Relaxed crystal structures

Li2Sn5 (P4/mbm), relaxed in PBE:
{"group": "P4/mbm", "cell": {"a": 10.362, "c": 3.155}, "sites": [["Li", "4g", 0.1747, 0.6747, 0], ["Sn", "2c", 0, 0.5, 0.5], ["Sn", "8j", 0.0695, 0.2055, 0.5]]}

Li2Sn (Fm-3m), relaxed in PBE:
{"group": "Fm-3m", "cell": {"a": 6.559}, "sites": [["Li", "8c", 0.25, 0.25, 0.25], ["Sn", "4a", 0, 0, 0]]}

LiMg3Sn2 (Pn-3m), relaxed in PBE:
{"group": "Pn-3m", "origin": 2, "cell": {"a": 6.77}, "sites": [["Li", "2a", 0.25, 0.25, 0.25], ["Sn", "4b", 0, 0, 0], ["Mg", "6d", 0.25, 0.75, 0.75]]}

LiMgSn (P-6m2), relaxed in PBE:
{"group": "P-6m2", "cell": {"a": 4.89, "c": 3.394}, "sites": [["Li", "1a", 0, 0, 0], ["Mg", "1d", "1/3", "2/3", 0.5], ["Sn", "1f", "2/3", "1/3", 0.5]]}

LiMgSn (P-6m2), relaxed in PBE:
{"group": "P-6m2", "cell": {"a": 4.71, "c": 3.352}, "sites": [["Mg", "1a", 0, 0, 0], ["Li", "1d", "1/3", "2/3", 0.5], ["Sn", "1f", "2/3", "1/3", 0.5]]}

LiAlSn (P63mc), relaxed in PBE:
{"group": "P6_3mc", "cell": {"a": 4.54, "c": 7.295}, "sites": [["Li", "2a", 0, 0, 0.21], ["Al", "2b", "1/3", "2/3", 0.3989], ["Sn", "2b", "1/3", "2/3", 0.013]]}

Li2Mg8Sn5 (Imm2), relaxed in PBE:
{"group": "Imm2", "cell": {"a": 4.76, "b": 23.959, "c": 6.831}, "sites": [["Sn", "2a", 0, 0, 0], ["Sn", "4d", 0, 0.1994, -0.0048], ["Sn", "4d", 0, 0.4003, -0.0078], ["Li", "4d", 0, 0.0997, 0.2433], ["Mg", "4d", 0, 0.3006, 0.242], ["Mg", "2b", 0, 0.5, 0.2466], ["Mg", "4d", 0, 0.0987, 0.7451], ["Mg", "4d", 0, 0.301, 0.7471], ["Mg", "2b", 0, 0.5, 0.7464]]}
